Relaxed crystal structures

InGaAl2O6 (C2/c), relaxed in r2SCAN:
{"group": "C2/c", "cell": {"a": 8.794, "b": 10.138, "c": 5.75, "beta": 115.28}, "sites": [["In", "4e", 0, 0.1038, 0.25], ["Ga", "4e", 0, 0.8019, 0.25], ["Al", "8f", 0.133, 0.4235, 0.1808], ["O", "8f", 0.1094, 0.252, 0.0846], ["O", "8f", 0.1159, 0.4431, 0.4732], ["O", "8f", 0.1307, 0.0728, 0.6705]]}

RbInO2 (C2/c), relaxed in r2SCAN:
{"group": "C2/c", "cell": {"a": 7.663, "b": 11.256, "c": 5.953, "beta": 114.42}, "sites": [["Rb", "4e", 0, 0.3068, 0.25], ["In", "4e", 0, 0.9874, 0.25], ["O", "8f", -0.1355, 0.0971, -0.0588]]}

RbInO2 (I-42d), relaxed in r2SCAN:
{"group": "I-42d", "cell": {"a": 6.182, "c": 8.063}, "sites": [["In", "4a", 0, 0, 0], ["Rb", "4b", 0, 0, 0.5], ["O", "8d", 0.148, 0.25, 0.125]]}

NaInSiO3 (Cc), relaxed in r2SCAN:
{"group": "Cc", "cell": {"a": 10.505, "b": 7.001, "c": 4.907, "beta": 78.23}, "sites": [["In", "4a", 0.185, 0.3614, 0.04], ["Na", "4a", 0.8442, 0.3708, -0.0015], ["Si", "4a", -0.0094, 0.124, 0.4971], ["O", "4a", 0.1426, 0.1642, 0.3872], ["O", "4a", 0.8902, 0.2932, 0.4608], ["O", "4a", -0.0464, 0.0707, 0.8338]]}

InSbO4 (P4/m), relaxed in r2SCAN:
{"group": "P4/m", "cell": {"a": 10.79, "c": 3.173}, "sites": [["In", "4j", 0.3523, 0.1589, 0], ["Sb", "4k", 0.1499, 0.3265, 0.5], ["O", "4j", 0.1423, 0.2091, 0], ["O", "4j", 0.5529, 0.1662, 0], ["O", "4k", 0.3287, 0.2892, 0.5], ["O", "4k", 0.3474, 0.029, 0.5]]}

InTaO4 (P4/m), relaxed in r2SCAN:
{"group": "P4/m", "cell": {"a": 11.031, "c": 3.134}, "sites": [["In", "4j", 0.3595, 0.1611, 0], ["Ta", "4k", 0.1445, 0.3262, 0.5], ["O", "4j", 0.134, 0.2194, 0], ["O", "4j", 0.5528, 0.1643, 0], ["O", "4k", 0.3195, 0.2827, 0.5], ["O", "4k", 0.3458, 0.0318, 0.5]]}

InSbO4 (P4/m), relaxed in PBEsol:
{"group": "P4/m", "cell": {"a": 10.799, "c": 3.179}, "sites": [["In", "4j", 0.3518, 0.1589, 0], ["Sb", "4k", 0.1502, 0.3267, 0.5], ["O", "4j", 0.1422, 0.2084, 0], ["O", "4j", 0.5524, 0.1667, 0], ["O", "4k", 0.3298, 0.2895, 0.5], ["O", "4k", 0.3471, 0.0294, 0.5]]}

ZnIn2Ge3O10 (Amm2), relaxed in r2SCAN:
{"group": "Amm2", "cell": {"a": 3.124, "b": 15.18, "c": 8.782}, "sites": [["Zn", "2a", 0, 0, 0.225], ["In", "4d", 0, 0.1183, 0.8772], ["Ge", "2b", 0.5, 0, 0.5947], ["Ge", "4e", 0.5, 0.1912, 0.1974], ["O", "2a", 0, 0, -0.0062], ["O", "2a", 0, 0, 0.4974], ["O", "4d", 0, 0.2468, 0.2449], ["O", "4e", 0.5, 0.087, 0.2724], ["O", "4e", 0.5, 0.1869, -0.0036], ["O", "4e", 0.5, 0.0933, 0.7143]]}

MgIn2Ge3O10 (Amm2), relaxed in r2SCAN:
{"group": "Amm2", "cell": {"a": 3.123, "b": 15.175, "c": 8.708}, "sites": [["Mg", "2a", 0, 0, 0.231], ["In", "4d", 0, 0.1173, 0.8741], ["Ge", "2b", 0.5, 0, 0.5876], ["Ge", "4e", 0.5, 0.192, 0.1937], ["O", "2a", 0, 0, 0.9936], ["O", "2a", 0, 0, 0.4876], ["O", "4d", 0, 0.2475, 0.2409], ["O", "4e", 0.5, 0.0872, 0.2658], ["O", "4e", 0.5, 0.1877, 0.9908], ["O", "4e", 0.5, 0.093, 0.708]]}
